Relaxed structures: amorphous Si26Sb5Te51Se18

A learned potential made each cell by melting and quenching, and DFT then relaxed it at 0 K.

A cell of the glass, with its volume free (Sb4Se18Si26Te51), relaxed in r2SCAN+rVV10:
99
Lattice="14.9906 0 0 0 14.9906 0 0 0 14.9906" pbc="T T T"
Si 0.881 7.533 0.118
Te 7.367 11.584 0.144
Si 7.41 2.282 0.253
Se 10.953 4.781 0.59
Te 1.208 11.841 0.615
Se 8.217 0.317 1.197
Sb 4.081 5.386 1.158
Si 12.907 14.782 1.223
Te 10.442 8.693 1.274
Te 11.933 12.417 1.334
Si 7.755 5.961 1.433
Te 3.699 12.701 1.51
Si 9.976 6.311 1.944
Te 0.356 0.092 1.981
Se 7.178 3.763 2.036
Si 0.593 4.188 2.049
Te 2.833 3.044 2.15
Te 11.587 1.634 2.248
Si 0.939 6.545 2.22
Te 6.58 7.848 2.657
Se 3.05 6.906 2.994
Si 8.786 9.085 3.144
Te 8.286 11.571 3.439
Te 14.21 7.549 3.746
Te 5.628 14.943 3.653
Te 12.55 11.722 3.92
Te 14.258 3.517 4.111
Te 10.269 5.68 4.345
Sb 11.061 0.116 4.579
Te 4.152 10.788 4.618
Te 3.216 14.858 5.031
Te 0.596 10.594 5.094
Te 8.362 2.659 5.317
Te 9.931 8.373 5.29
Si 14.541 5.639 5.421
Te 10.038 11.62 5.56
Te 13.654 14.428 5.568
Te 7.332 0.109 5.791
Se 3.386 8.859 6.144
Se 6.28 6.304 6.193
Si 3.61 12.698 6.241
Te 10.927 2.203 6.424
Te 13.364 9.767 6.587
Se 1.425 5.825 6.783
Si 5.224 8.054 7.237
Te 1.304 12.314 7.183
Te 14.055 1.581 7.337
Te 12.815 5.665 7.284
Te 6.945 9.81 7.73
Se 5.277 3.054 7.774
Se 5.069 13.228 7.942
Si 6.507 4.963 8.048
Si 14.923 6.577 8.372
Te 12.016 13.11 8.515
Te 8.903 4.41 8.622
Te 14.945 9.067 8.71
Te 9.325 13.429 8.759
Te 10.739 8.141 9.008
Se 4.08 7.332 9.116
Si 5.385 11.25 9.112
Sb 3.279 3.594 9.426
Si 13.364 0.835 9.679
Se 3.03 1.043 9.921
Si 5.798 6.067 9.974
Si 9.279 6.387 10.14
Te 3.299 10.287 10.19
Se 14.742 14.195 10.55
Te 11.188 1.651 10.701
Se 14.585 2.662 10.698
Te 7.109 0.83 10.777
Te 0.594 6.103 10.764
Se 7.384 7.413 10.931
Te 12.46 11.562 10.897
Si 9.43 14.82 10.865
Te 10.214 10.068 10.988
Si 1.073 1.017 11.142
Te 6.81 11.702 11.165
Te 2.847 12.796 11.271
Te 4.982 4.348 11.577
Sb 13.74 8.091 11.718
Te 10.87 5.705 11.985
Te 0.458 10.205 12.428
Si 5.01 12.85 12.527
Si 6.16 14.87 12.925
Te 9.946 13.496 12.992
Se 1.878 0.842 13.291
Se 8.781 2.771 13.46
Se 13.16 0.097 13.948
Si 9.416 4.914 13.872
Te 2.495 6.029 13.874
Se 7.591 6.271 14.167
Te 4.27 9.229 14.199
Si 7.863 13.981 14.334
Te 5.106 1.661 14.377
Te 13.501 7.244 14.415
Si 1.787 9.625 14.518
Si 4.904 11.654 14.543
Si 0.065 1.156 14.693
Te 14.409 3.591 14.873

A cell of the glass, with its volume free (Sb6Se18Si26Te51), relaxed in r2SCAN+rVV10:
101
Lattice="15.2945 0 0 0 15.2945 0 0 0 15.2945" pbc="T T T"
Si 8.534 6.323 0.034
Se 13.467 9.446 0.037
Te 13.652 0.974 0.125
Si 9.365 1.057 0.085
Te 1.268 2.953 0.11
Te 11.1 6.12 0.062
Te 11.327 14.571 0.226
Te 7.15 15.143 0.188
Te 3.132 15.033 0.574
Si 11.859 8.259 1.238
Si 7.91 8.871 1.295
Sb 2.462 12.274 1.284
Te 9.65 2.848 1.758
Te 5.258 3.3 1.812
Se 1.481 9.008 1.782
Te 10.105 9.949 1.953
Si 14.527 9.381 2.072
Te 6.14 10.456 2.122
Si 6.416 1.113 2.278
Te 7.561 6.552 2.317
Si 13.624 1.527 2.632
Te 13.215 4.014 2.934
Se 13.277 7.662 2.977
Te 14.178 11.545 3.33
Te 0.72 1.045 3.371
Te 1.892 4.96 3.628
Te 4.68 15.226 3.681
Te 12.06 15.182 3.728
Te 8.381 1.353 3.832
Si 2.319 9.409 3.969
Te 4.385 7.93 4.107
Te 3.146 11.714 4.331
Si 0.941 3.014 4.938
Se 5.396 4.399 5.186
Si 3.596 5.831 5.233
Te 9.738 12.803 5.174
Sb 6.907 12.474 5.267
Se 0.706 8.542 5.37
Te 13.909 3.833 5.589
Si 14.581 10.345 5.565
Sb 14.958 14.115 5.765
Te 6.461 15.227 5.873
Sb 11.553 1.385 6.145
Te 12.387 9.216 6.131
Te 2.277 14.821 6.601
Te 8.721 4.217 6.764
Te 2.209 2.272 6.985
Te 9.575 14.787 7.096
Si 6.335 4.887 7.213
Te 0.101 11.816 7.404
Te 2.705 6.086 7.614
Te 6.591 7.358 7.555
Se 3.856 9.969 7.631
Se 7.45 11.437 7.621
Te 13.652 0.329 7.723
Se 11.974 5.975 8.327
Si 4.311 7.875 8.435
Si 11.855 9.985 8.458
Te 9.597 8.852 8.551
Se 11.535 12.262 8.59
Si 5.477 11.204 8.714
Se 4.699 13.343 8.871
Si 8.99 3.599 9.179
Te 5.226 3.797 9.225
Te 11.054 2.158 9.442
Sb 13.269 3.991 9.405
Te 7.206 1.914 9.724
Te 15.22 7.924 9.675
Si 10.582 6.942 9.853
Te 1.523 14.919 9.945
Si 13.126 9.207 10.284
Si 3.188 13.097 10.569
Se 3.857 7.588 10.664
Se 2.284 11.003 10.697
Te 8.781 5.489 10.806
Se 6.14 10.483 10.785
Si 11.945 12.596 10.814
Si 4.082 9.747 11.46
Te 12.994 14.804 11.519
Te 13.843 11.203 11.611
Se 1.788 4.337 11.673
Te 11.659 7.957 11.874
Te 9.742 12.761 12.112
Te 13.156 4.266 12.186
Te 0.44 7.907 12.382
Te 1.187 0.756 12.508
Se 4.222 13.65 12.527
Si 0.039 5.451 12.679
Si 10.94 14.812 12.93
Te 9.839 1.781 12.994
Te 4.776 2.213 13.149
Si 2.913 3.825 13.598
Si 2.261 14.132 13.689
Te 4.028 9.257 13.919
Se 7.791 4.546 14.045
Te 0.785 12.224 14.174
Se 7.907 8.301 14.363
Se 4.065 5.606 14.495
Si 5.674 3.975 14.74
Sb 4.994 11.629 15.075
Te 0.08 5.455 15.2

A cell of the glass, with its volume free (Sb4Se18Si26Te51), relaxed in r2SCAN+rVV10:
99
Lattice="15.1595 0 0 0 15.1595 0 0 0 15.1595" pbc="T T T"
Te 12.178 7.867 0.645
Te 6.655 3.029 1.111
Si 4.693 6.956 1.084
Se 3.629 9.002 1.121
Si 1.428 8.365 1.189
Te 7.155 7.416 1.395
Si 14.709 1.269 1.713
Se 1.394 2.608 1.762
Te 8.787 13.07 1.833
Se 12.7 2.401 2.002
Te 0.581 6.263 2.288
Se 0.151 9.916 2.328
Si 7.359 5.087 2.359
Si 13.947 8.043 2.443
Te 11.348 14.132 2.514
Te 4.838 14.987 2.516
Te 3.431 12.592 2.746
Se 3.884 5.722 2.832
Te 9.692 4.896 3.242
Se 10.342 10.416 3.766
Te 14.612 15.041 3.832
Te 5.265 10.897 3.861
Si 5.763 5.248 4.047
Te 8.187 1.433 4.076
Si 13.274 2.025 4.201
Si 11.246 12.394 4.419
Sb 6.739 14.167 4.458
Si 10.279 0.246 4.598
Se 14.356 3.969 4.657
Te 12.988 7.488 4.725
Sb 9.309 7.102 4.956
Te 5.06 3.075 5.08
Si 11.884 9.647 5.333
Te 13.422 11.663 5.406
Te 6.459 7.15 5.603
Se 11.581 1.792 5.683
Te 2.333 12.792 5.871
Se 9.897 13.548 5.889
Te 2.036 5.84 6.059
Si 4.36 11.31 6.22
Te 1.954 1.598 6.299
Si 0.669 3.792 6.429
Se 10.165 5.687 6.932
Te 5.553 14.925 6.934
Te 3.467 9.094 7.027
Se 10.752 9.489 7.343
Sb 3.971 4.129 7.473
Te 6.281 12.257 7.654
Se 14.454 14.842 7.966
Te 6.409 5.317 8.228
Te 8.105 1.425 8.271
Si 10.909 7.385 8.287
Si 0.754 1.359 8.511
Te 14.619 10.029 8.46
Te 14.76 3.575 8.725
Se 13.001 6.575 8.667
Te 2.311 12.673 8.671
Si 1.967 10.178 8.778
Te 7.157 9.422 9.025
Te 11.078 13.999 9.542
Te 5.969 2.779 9.559
Te 9.793 3.194 9.705
Si 14.192 8.08 9.995
Si 13.495 14.534 10.015
Te 1.189 6.846 10.329
Te 9.449 7.643 10.366
Te 2.176 0.755 10.517
Te 2.629 9.253 11.029
Se 3.971 4.425 11.094
Te 4.537 11.879 11.135
Si 6.808 10.614 11.159
Te 13.263 1.462 11.423
Te 11.278 10.515 11.405
Te 14.813 12.872 11.401
Se 8.118 12.51 11.458
Si 11.077 0.198 11.669
Si 9.427 1.871 11.784
Si 2.616 2.86 11.9
Si 12.796 8.582 11.892
Te 7.051 1.006 12.101
Te 11.427 6.479 12.134
Si 12.787 12.108 12.677
Te 0.669 3.902 13.139
Te 6.991 9.055 13.125
Te 8.478 5.324 13.343
Si 7.379 12.711 13.618
Sb 5.845 4.015 13.712
Te 11.249 13.86 13.698
Te 4.855 12.483 13.807
Te 3.609 1.467 13.856
Te 10.068 3.157 13.859
Te 0.814 8.082 13.94
Si 13.656 9.004 14.052
Se 4.218 6.059 14.217
Se 13.687 11.243 14.601
Te 7.88 14.983 14.646
Si 1.304 2.036 14.707
Se 14.924 0.285 14.853
Te 8.421 10.81 14.939

A cell of the glass, with its volume free (Sb6Se18Si26Te51), relaxed in r2SCAN+rVV10:
101
Lattice="15.4211 0 0 0 15.4211 0 0 0 15.4211" pbc="T T T"
Te 8.109 12.086 0.194
Te 5.919 7.963 0.591
Si 14.623 15.343 0.635
Si 3.798 4.909 0.679
Te 9.395 8.948 0.872
Te 3.359 8.823 0.998
Te 7.354 14.576 1.114
Si 12.856 7.601 1.188
Te 3.378 14.147 1.319
Se 12.119 5.484 1.686
Te 14.12 2.093 1.794
Te 8.068 4.828 1.816
Se 4.51 3.161 1.994
Si 3.171 6.626 2.209
Te 14.943 13.434 2.311
Si 5.512 13.706 2.574
Te 11.271 12.393 2.696
Si 10.723 9.968 2.799
Te 0.761 6.224 2.988
Se 5.722 11.444 2.959
Se 12.767 8.887 3.062
Si 5.96 4.474 3.165
Si 1.86 13.424 3.185
Te 9.982 1.587 3.279
Si 8.813 3.723 3.952
Te 1.886 11.002 3.951
Sb 8.847 12.664 4.123
Te 4.756 6.459 4.16
Sb 14.607 1.068 4.387
Se 5.83 14.865 4.532
Te 9.125 9.872 4.723
Si 4.229 11.494 4.714
Te 1.226 4.342 4.926
Se 12.723 14.791 4.87
Se 6.791 3.43 5.016
Se 10.254 5.198 4.979
Se 2.133 14.678 5.106
Si 10.843 0.523 5.421
Si 4.156 13.696 5.566
Te 13.537 3.352 5.692
Se 5.04 9.979 6.215
Te 9.524 14.1 6.527
Te 13.909 9.039 6.584
Te 1.153 8.375 6.813
Si 9.369 5.422 7.056
Te 11.514 2.11 7.219
Te 7.801 7.392 7.21
Sb 0.294 5.775 7.275
Te 4.57 13.646 8.031
Te 8.481 3.315 8.066
Si 4.999 11.16 8.201
Te 15.32 1.31 8.43
Se 11.102 6.203 8.363
Te 10.986 10.123 8.577
Te 2.571 4.983 8.708
Si 9.69 7.951 8.8
Te 0.115 14.061 8.878
Si 13.316 9.169 9.011
Se 7.132 11.074 9.117
Te 4.858 2.318 9.639
Sb 6.523 4.638 9.651
Te 4.792 8.066 9.713
Se 3.488 10.291 9.669
Te 7.939 15.266 9.804
Te 14.898 10.711 10.237
Te 14.14 2.69 10.5
Te 13.579 7.109 10.485
Si 6.714 9.402 10.643
Te 11.3 3.107 10.742
Te 1.932 13.726 10.907
Te 12.016 14.495 10.867
Te 8.667 7.867 11.137
Si 6.664 1.494 11.223
Sb 1.253 5.212 11.2
Si 9.574 14.341 11.49
Si 15.112 8.691 11.757
Te 9.346 11.868 11.855
Te 7.813 3.621 11.982
Te 1.983 7.772 12.24
Te 3.088 3.462 12.494
Te 5.248 13.434 12.637
Se 6.025 10.028 12.761
Sb 15.193 13.397 12.756
Si 11.79 0.176 13.146
Si 11.931 2.515 13.1
Si 7.216 11.962 13.211
Se 9.486 0.102 13.447
Te 5.785 0.604 13.393
Se 10.993 6.633 13.6
Te 13.882 3.944 13.821
Si 14.504 9.476 13.864
Se 12.347 10.268 14.047
Te 0.874 0.146 14.194
Te 5.352 5.836 14.324
Te 0.836 11.241 14.297
Se 10.392 3.18 14.706
Si 11.836 4.934 14.912
Te 1.828 3.87 14.954
Si 11.436 8.394 14.979
Te 12.56 14.194 15.088
Te 15.067 7.503 15.397

A cell of the glass, with its volume free (Sb4Se18Si26Te51), relaxed in r2SCAN+rVV10:
99
Lattice="15.2205 0 0 0 15.2205 0 0 0 15.2205" pbc="T T T"
Te 13.672 6.954 0.192
Te 4.657 1.13 0.416
Se 9.973 7.82 0.522
Se 12.464 10.832 0.59
Se 1.703 9.21 0.951
Te 6.168 4.936 1.147
Si 12.04 8.643 1.083
Si 1.382 11.465 1.145
Te 3.672 12.492 1.102
Se 0.991 0.371 1.513
Te 10.22 2.662 1.677
Se 6.412 8.315 1.85
Si 5.232 2.875 2.171
Si 3.018 0.965 2.335
Se 13.046 15.052 2.543
Te 14.278 3.688 2.58
Si 9.784 7.984 2.791
Se 9.482 14.578 3.01
Si 14.751 1.298 3.053
Si 5.852 6.466 3.125
Se 3.172 3.107 3.164
Si 11.153 0.915 3.261
Te 7.984 9.669 3.33
Se 11.863 8.733 3.38
Te 0.214 11.999 3.364
Se 6.795 1.949 3.554
Te 9.45 5.639 3.691
Te 3.477 6.642 3.948
Se 3.787 14.719 3.921
Te 10.541 12.546 4.153
Te 4.056 10.538 4.435
Si 5.365 0.807 4.931
Te 0.209 7.469 5.113
Te 7.215 6.061 5.18
Si 1.788 11.241 5.22
Sb 0.276 3.99 5.334
Te 12.626 4.411 5.42
Te 0.368 1.207 5.459
Te 11.469 1.683 5.691
Te 6.812 14.422 6.218
Si 0.331 9.716 6.317
Te 13.185 10.553 6.548
Sb 13.667 13.335 6.526
Se 4.59 2.174 6.593
Te 10.775 13.817 6.583
Te 4.149 6.919 6.676
Te 1.953 13.292 6.746
Te 7.557 10.211 7.023
Si 1.523 6.843 7.221
Sb 4.727 9.848 7.227
Te 10.692 7.462 7.522
Si 6.186 1.041 7.814
Te 12.504 5.499 8.073
Te 1.278 4.576 8.17
Te 1.032 8.869 8.617
Te 8.047 2.524 8.699
Te 8.453 6.359 8.703
Te 3.276 12.122 8.945
Se 13.211 2.104 8.973
Te 1.82 0.805 9.18
Te 13.72 13.389 9.31
Si 8.282 10.299 9.455
Te 10.592 11.334 9.487
Si 14.659 0.471 9.712
Te 4.396 8.182 9.875
Te 5.315 0.167 9.985
Si 8.374 8.157 10.44
Se 6.823 11.697 10.521
Si 6.455 2.312 10.673
Te 4.694 4.141 10.787
Te 1.83 13.504 10.984
Se 10.499 0.855 11.183
Si 12.521 1.964 11.168
Te 13.542 5.951 11.412
Si 6.303 7.902 11.478
Si 11.02 10.434 11.82
Sb 0.996 5.238 11.915
Te 10.404 7.986 11.92
Se 13.317 10.729 12.018
Te 14.414 0.704 12.225
Te 3.189 11.183 12.251
Si 12.471 3.953 12.436
Te 5.9 5.718 12.693
Te 1.627 7.908 12.652
Si 7.331 11.229 12.701
Te 10.055 4.537 12.827
Si 9.644 2.076 12.909
Te 3.077 15.099 12.957
Te 7.174 1.861 13.064
Se 6.337 9.25 13.375
Te 9.683 11.648 13.566
Si 4.018 12.898 13.861
Te 6.527 13.187 14.035
Si 14.058 10.587 14.211
Te 13.553 3.121 14.608
Te 0.8 4.374 14.597
Si 0.134 8.638 14.587
Se 0.17 12.419 14.656
Te 10.803 0.903 14.796

A cell of the glass, with its volume free (Sb6Se18Si26Te51), relaxed in r2SCAN+rVV10:
101
Lattice="15.1192 0 0 0 15.1192 0 0 0 15.1192" pbc="T T T"
Te 1.728 3.669 0.213
Te 7.256 2.153 0.401
Sb 1.394 13.744 0.629
Te 12.693 14.509 0.639
Si 13.686 8.775 0.699
Se 11.867 10.159 0.68
Te 3.235 0.771 0.977
Te 0.735 9.948 1.26
Te 6.616 6.217 1.362
Sb 12.243 1.996 1.679
Se 5.921 10.433 1.692
Si 7.741 4.042 2.005
Te 13.422 6.657 2.054
Te 9.389 12.304 2.307
Se 9.932 4.525 2.488
Te 2.976 6.781 2.46
Sb 1.173 4.479 2.848
Si 11.506 10.951 2.804
Te 8.883 8.219 3.137
Si 7.778 10.494 3.06
Se 2.044 12.944 3.071
Te 5.903 14.21 3.166
Si 3.435 14.736 3.217
Te 14.549 1.66 3.339
Si 1.347 8.519 3.255
Se 13.286 12.14 3.514
Te 10.494 0.882 3.623
Se 7.062 3.199 4.014
Te 3.528 3.416 3.997
Si 9.37 3.071 4.216
Te 14.401 7.668 4.438
Te 10.956 9.286 4.614
Se 2.462 9.929 4.67
Te 13.863 3.67 5.146
Te 2.778 1.094 5.17
Te 6.912 10.789 5.428
Te 4.749 6.613 5.546
Si 6.178 13.215 5.471
Sb 12.114 13.062 5.746
Si 3.058 8.368 6.233
Te 14.606 14.196 6.397
Te 7.883 14.794 6.514
Te 9.547 3.819 6.559
Se 4.19 13.13 6.633
Te 1.011 7.227 7.258
Sb 12.18 2.926 7.374
Te 12.543 5.909 7.549
Te 12.891 10.902 7.495
Te 9.368 8.24 7.591
Te 11.066 0.184 7.996
Se 5.7 2.331 8.075
Te 5.94 6.467 8.054
Te 3.791 9.807 8.16
Te 2.421 4.016 8.49
Si 6.578 0.276 8.596
Si 10.732 10.166 8.554
Si 4.737 13.958 8.717
Te 9.298 12.244 8.908
Sb 13.522 14.364 9.014
Se 2.813 0.084 9.162
Si 1.908 8.55 9.223
Te 14.593 1.903 9.402
Si 3.841 2.121 9.396
Si 4.171 5.487 9.574
Te 1.293 12.367 9.895
Si 9.73 7.649 10.025
Te 13.452 6.093 10.137
Te 10.721 3.253 10.252
Te 0.165 9.902 10.451
Te 5.18 12.192 10.471
Se 11.322 9.242 10.577
Te 7.61 4.293 10.705
Te 7.717 0.399 10.848
Si 10.993 5.753 10.793
Se 7.634 8.239 10.821
Te 2.968 7.178 11.081
Si 12.891 2.313 11.254
Si 5.195 4.333 11.381
Se 4.239 2.282 11.637
Te 9.263 11.838 11.627
Si 7.173 13.186 11.698
Se 11.899 0.322 11.91
Te 0.964 4.916 12.02
Si 1.017 12.929 12.366
Te 0.699 0.309 12.842
Si 8.639 4.664 13.001
Se 10.483 6.084 13.032
Te 13.803 12.123 13.023
Si 7.344 8.187 13.095
Te 13.829 3.429 13.257
Se 5.388 9.404 13.329
Se 4.865 5.279 13.43
Si 13.47 14.62 13.374
Te 13.795 7.951 13.472
Te 2.91 12.21 13.821
Te 9.48 2.486 13.964
Si 6.972 6.01 13.977
Te 6.802 13.151 14.225
Te 1.12 6.345 14.398
Se 8.741 9.472 14.386
Si 6.783 10.636 14.684
